Relaxed crystal structures

CuGeC (P-3m1), relaxed in r2SCAN:
{"group": "P-3m1", "cell": {"a": 2.583, "c": 13.915}, "sites": [["Cu", "2d", "1/3", "2/3", 0.0733], ["Ge", "2d", "1/3", "2/3", 0.7689], ["C", "2d", "1/3", "2/3", 0.5001]]}

CuGeC (P3), relaxed in r2SCAN:
{"group": "P3", "cell": {"a": 4.234, "c": 70.935}, "sites": [["C", "3d", 0.3334, 0, 0], ["C", "3d", 0.6666, 0, 0], ["C", "3d", 0.3333, 0, 0.0495], ["C", "1a", 0, 0, 0.0495], ["C", "1b", "1/3", "2/3", 0.0495], ["C", "1c", "2/3", "1/3", 0.0495], ["C", "3d", 0.3333, 0, 0.0992], ["C", "3d", 0.6667, 0, 0.0992], ["C", "3d", 0.3333, 0, 0.1488], ["C", "1a", 0, 0, 0.1488], ["C", "1b", "1/3", "2/3", 0.1488], ["C", "1c", "2/3", "1/3", 0.1488], ["Cu", "1a", 0, 0, 0.1992], ["Cu", "1b", "1/3", "2/3", 0.1992], ["Cu", "1c", "2/3", "1/3", 0.1992], ["Cu", "3d", 0.6668, 0, 0.2289], ["Cu", "3d", 0.3336, 0.0001, 0.2586], ["Cu", "1a", 0, 0, 0.2884], ["Cu", "1b", "1/3", "2/3", 0.2884], ["Cu", "1c", "2/3", "1/3", 0.2884], ["Cu", "3d", 0.6669, -0.0002, 0.3182], ["Cu", "3d", 0.3341, 0.0003, 0.348], ["Cu", "1a", 0, 0, 0.3773], ["Cu", "1b", "1/3", "2/3", 0.3779], ["Cu", "1c", "2/3", "1/3", 0.3781], ["Cu", "3d", 0.6692, 0.0001, 0.4076], ["Ge", "1a", 0, 0, 0.4377], ["Ge", "1b", "1/3", "2/3", 0.4492], ["Ge", "1b", "1/3", "2/3", 0.4844], ["Ge", "1c", "2/3", "1/3", 0.4949], ["Ge", "1c", "2/3", "1/3", 0.5298], ["Ge", "1a", 0, 0, 0.5404], ["Ge", "1a", 0, 0, 0.5752], ["Ge", "1b", "1/3", "2/3", 0.5858], ["Ge", "1b", "1/3", "2/3", 0.6206], ["Ge", "1c", "2/3", "1/3", 0.6312], ["Ge", "1c", "2/3", "1/3", 0.666], ["Ge", "1a", 0, 0, 0.6766], ["Ge", "1a", 0, 0, 0.7114], ["Ge", "1b", "1/3", "2/3", 0.722], ["Ge", "1b", "1/3", "2/3", 0.7568], ["Ge", "1c", "2/3", "1/3", 0.7674], ["Ge", "1c", "2/3", "1/3", 0.8023], ["Ge", "1a", 0, 0, 0.8128], ["Ge", "1a", 0, 0, 0.8477], ["Ge", "1b", "1/3", "2/3", 0.8583], ["Ge", "1b", "1/3", "2/3", 0.8932], ["Ge", "1c", "2/3", "1/3", 0.9037], ["Ge", "1c", "2/3", "1/3", 0.939], ["Ge", "1a", 0, 0, 0.9487]]}

CuGeC (P3), relaxed in r2SCAN:
{"group": "P3", "cell": {"a": 4.242, "c": 69.854}, "sites": [["C", "3d", 0.3333, 0, 0], ["C", "3d", 0.6667, 0, 0], ["C", "3d", 0.3333, 0, 0.0503], ["C", "1a", 0, 0, 0.0503], ["C", "1b", "1/3", "2/3", 0.0503], ["C", "1c", "2/3", "1/3", 0.0503], ["C", "3d", 0.3333, 0, 0.1008], ["C", "3d", 0.6667, 0, 0.1008], ["C", "3d", 0.3333, 0, 0.1512], ["C", "1a", 0, 0, 0.1512], ["C", "1b", "1/3", "2/3", 0.1512], ["C", "1c", "2/3", "1/3", 0.1512], ["Ge", "1a", 0, 0, 0.2038], ["Cu", "1b", "1/3", "2/3", 0.2056], ["Cu", "1c", "2/3", "1/3", 0.2056], ["Cu", "3d", 0.6678, 0.0001, 0.2368], ["Cu", "3d", 0.3343, -0.0001, 0.2669], ["Cu", "1a", 0, 0, 0.297], ["Cu", "1b", "1/3", "2/3", 0.2972], ["Cu", "1c", "2/3", "1/3", 0.2972], ["Cu", "3d", 0.6669, 0.0001, 0.3273], ["Cu", "3d", 0.3342, 0.0002, 0.3574], ["Cu", "1a", 0, 0, 0.3885], ["Ge", "1b", "1/3", "2/3", 0.3894], ["Cu", "1c", "2/3", "1/3", 0.3891], ["Cu", "3d", 0.6589, 0.001, 0.4206], ["Ge", "1a", 0, 0, 0.4468], ["Ge", "1a", 0, 0, 0.4817], ["Ge", "1b", "1/3", "2/3", 0.4924], ["Ge", "1b", "1/3", "2/3", 0.5279], ["Ge", "1c", "2/3", "1/3", 0.5385], ["Ge", "1c", "2/3", "1/3", 0.5739], ["Ge", "1a", 0, 0, 0.5846], ["Ge", "1a", 0, 0, 0.6199], ["Ge", "1b", "1/3", "2/3", 0.6307], ["Ge", "1b", "1/3", "2/3", 0.666], ["Ge", "1c", "2/3", "1/3", 0.6768], ["Ge", "1c", "2/3", "1/3", 0.7121], ["Ge", "1a", 0, 0, 0.7228], ["Ge", "1a", 0, 0, 0.7582], ["Ge", "1b", "1/3", "2/3", 0.769], ["Ge", "1b", "1/3", "2/3", 0.8043], ["Ge", "1c", "2/3", "1/3", 0.8151], ["Ge", "1c", "2/3", "1/3", 0.8504], ["Ge", "1a", 0, 0, 0.8612], ["Ge", "1a", 0, 0, 0.8965], ["Ge", "1b", "1/3", "2/3", 0.9078], ["Ge", "1b", "1/3", "2/3", 0.9436], ["Cu", "1c", "2/3", "1/3", 0.9487], ["Cu", "1a", 0, 0, 0.9486]]}

CuGeC (P-3m1), relaxed in r2SCAN:
{"group": "P-3m1", "cell": {"a": 3.217, "c": 9.152}, "sites": [["Ge", "2c", 0, 0, 0.1425], ["C", "2d", "1/3", "2/3", 0.1964], ["Cu", "2d", "1/3", "2/3", 0.4122]]}

CuGeC (P3), relaxed in r2SCAN:
{"group": "P3", "cell": {"a": 4.238, "c": 73.018}, "sites": [["C", "3d", 0.3333, 0, 0], ["C", "3d", 0.6667, 0, 0], ["C", "3d", 0.3333, 0, 0.0482], ["C", "1a", 0, 0, 0.0482], ["C", "1b", "1/3", "2/3", 0.0482], ["C", "1c", "2/3", "1/3", 0.0482], ["C", "3d", 0.3333, 0, 0.0965], ["C", "3d", 0.6667, 0, 0.0965], ["C", "3d", 0.3333, 0, 0.1447], ["C", "1a", 0, 0, 0.1447], ["C", "1b", "1/3", "2/3", 0.1447], ["C", "1c", "2/3", "1/3", 0.1447], ["Ge", "1a", 0, 0, 0.1967], ["Cu", "3d", 0.3389, 0, 0.2231], ["Cu", "1a", 0, 0, 0.2521], ["Cu", "1b", "1/3", "2/3", 0.2525], ["Cu", "1c", "2/3", "1/3", 0.2525], ["Cu", "3d", 0.6672, 0, 0.2812], ["Cu", "3d", 0.3339, 0, 0.3101], ["Cu", "1a", 0, 0, 0.339], ["Cu", "1b", "1/3", "2/3", 0.3391], ["Cu", "1c", "2/3", "1/3", 0.3391], ["Cu", "3d", 0.6665, 0, 0.368], ["Cu", "3d", 0.342, -0.0001, 0.397], ["Ge", "1a", 0, 0, 0.4223], ["Ge", "1a", 0, 0, 0.4558], ["Ge", "1b", "1/3", "2/3", 0.4661], ["Ge", "1b", "1/3", "2/3", 0.5], ["Ge", "1c", "2/3", "1/3", 0.5102], ["Ge", "1c", "2/3", "1/3", 0.544], ["Ge", "1a", 0, 0, 0.5542], ["Ge", "1a", 0, 0, 0.588], ["Ge", "1b", "1/3", "2/3", 0.5983], ["Ge", "1b", "1/3", "2/3", 0.6321], ["Ge", "1c", "2/3", "1/3", 0.6424], ["Ge", "1c", "2/3", "1/3", 0.6762], ["Ge", "1a", 0, 0, 0.6864], ["Ge", "1a", 0, 0, 0.7202], ["Ge", "1b", "1/3", "2/3", 0.7305], ["Ge", "1b", "1/3", "2/3", 0.7643], ["Ge", "1c", "2/3", "1/3", 0.7745], ["Ge", "1c", "2/3", "1/3", 0.8084], ["Ge", "1a", 0, 0, 0.8186], ["Ge", "1a", 0, 0, 0.8526], ["Ge", "1b", "1/3", "2/3", 0.863], ["Ge", "1b", "1/3", "2/3", 0.8966], ["Cu", "3d", 0.3265, 0.0013, 0.9228], ["Ge", "1c", "2/3", "1/3", 0.9495]]}

CuGeC (P3), relaxed in r2SCAN:
{"group": "P3", "cell": {"a": 4.25, "c": 67.9}, "sites": [["C", "3d", 0.3333, 0, 0], ["C", "3d", 0.6667, 0, 0], ["C", "3d", 0.3333, 0, 0.0519], ["C", "1a", 0, 0, 0.0519], ["C", "1b", "1/3", "2/3", 0.0519], ["C", "1c", "2/3", "1/3", 0.0519], ["C", "3d", 0.3333, 0, 0.1039], ["C", "3d", 0.6667, 0, 0.1039], ["C", "3d", 0.3333, 0, 0.1557], ["C", "1a", 0, 0, 0.1557], ["C", "1b", "1/3", "2/3", 0.1557], ["C", "1c", "2/3", "1/3", 0.1557], ["Ge", "1a", 0, 0, 0.2098], ["Cu", "1b", "1/3", "2/3", 0.2113], ["Cu", "1c", "2/3", "1/3", 0.2115], ["Cu", "3d", 0.6694, 0.0005, 0.2433], ["Cu", "1a", 0, 0, 0.276], ["Ge", "1b", "1/3", "2/3", 0.2751], ["Cu", "1c", "2/3", "1/3", 0.2753], ["Cu", "3d", 0.665, 0.0004, 0.3076], ["Ge", "1a", 0, 0, 0.339], ["Cu", "1b", "1/3", "2/3", 0.3401], ["Cu", "1c", "2/3", "1/3", 0.3399], ["Cu", "3d", 0.6674, 0.0005, 0.3718], ["Cu", "1a", 0, 0, 0.404], ["Ge", "1b", "1/3", "2/3", 0.4036], ["Cu", "1c", "2/3", "1/3", 0.404], ["Cu", "3d", 0.6678, 0.0006, 0.4362], ["Cu", "1b", "1/3", "2/3", 0.4672], ["Cu", "1c", "2/3", "1/3", 0.4673], ["Ge", "1a", 0, 0, 0.4771], ["Ge", "1a", 0, 0, 0.5142], ["Ge", "1b", "1/3", "2/3", 0.5252], ["Ge", "1b", "1/3", "2/3", 0.5617], ["Ge", "1c", "2/3", "1/3", 0.5727], ["Ge", "1c", "2/3", "1/3", 0.6092], ["Ge", "1a", 0, 0, 0.6201], ["Ge", "1a", 0, 0, 0.6566], ["Ge", "1b", "1/3", "2/3", 0.6676], ["Ge", "1b", "1/3", "2/3", 0.7039], ["Ge", "1c", "2/3", "1/3", 0.715], ["Ge", "1c", "2/3", "1/3", 0.7513], ["Ge", "1a", 0, 0, 0.7624], ["Ge", "1a", 0, 0, 0.7987], ["Ge", "1b", "1/3", "2/3", 0.8098], ["Ge", "1b", "1/3", "2/3", 0.8462], ["Ge", "1c", "2/3", "1/3", 0.8572], ["Ge", "1c", "2/3", "1/3", 0.8936], ["Ge", "1a", 0, 0, 0.9051], ["Ge", "1a", 0, 0, 0.942], ["Cu", "1b", "1/3", "2/3", 0.9472], ["Cu", "1c", "2/3", "1/3", 0.947]]}

CuGeC (P-3m1), no spin, relaxed in r2SCAN:
{"group": "P-3m1", "cell": {"a": 2.578, "c": 53.411}, "sites": [["Cu", "2d", "1/3", "2/3", 0.019], ["Cu", "2c", 0, 0, 0.0572], ["Cu", "2d", "2/3", "1/3", 0.0953], ["Cu", "2d", "1/3", "2/3", 0.1336], ["Ge", "2c", 0, 0, 0.1755], ["Ge", "2c", 0, 0, 0.2278], ["Ge", "2c", 0, 0, 0.2772], ["Ge", "2c", 0, 0, 0.3282], ["C", "2c", 0, 0, 0.3998], ["C", "2d", "2/3", "1/3", 0.3998], ["C", "2c", 0, 0, 0.4666], ["C", "2d", "1/3", "2/3", 0.4666]]}

CuGeC (C2), relaxed in r2SCAN:
{"group": "C2", "cell": {"a": 7.305, "b": 4.207, "c": 34.527, "beta": 94.57}, "sites": [["Cu", "4c", -0.0044, -0.0099, 0.2786], ["Cu", "4c", 0.0253, 0.4988, 0.3278], ["Cu", "4c", 0.1057, 0.1796, 0.7948], ["Cu", "4c", 0.1382, 0, 0.6548], ["Cu", "4c", 0.1507, 0.4871, 0.2528], ["Cu", "4c", 0.2218, 0.1794, 0.1923], ["Ge", "4c", 0.0404, 0.6351, 0.1052], ["Ge", "4c", 0.0476, 0.6819, 0.1769], ["Ge", "4c", 0.135, 0.1356, 0.9172], ["Ge", "4c", 0.1625, 0.1395, 0.989], ["Ge", "4c", 0.1812, 0.4921, 0.7346], ["Ge", "4c", 0.1969, 0.0004, 0.3443], ["C", "4c", 0.0634, 0.1581, 0.4486], ["C", "4c", 0.2301, 0.9914, 0.4486], ["C", "4c", -0.0635, 0.4914, 0.5514], ["C", "4c", 0.1032, 0.6579, 0.5514], ["C", "4c", 0.3968, 0.4914, 0.4485], ["C", "4c", 0.2301, 0.658, 0.4486]]}
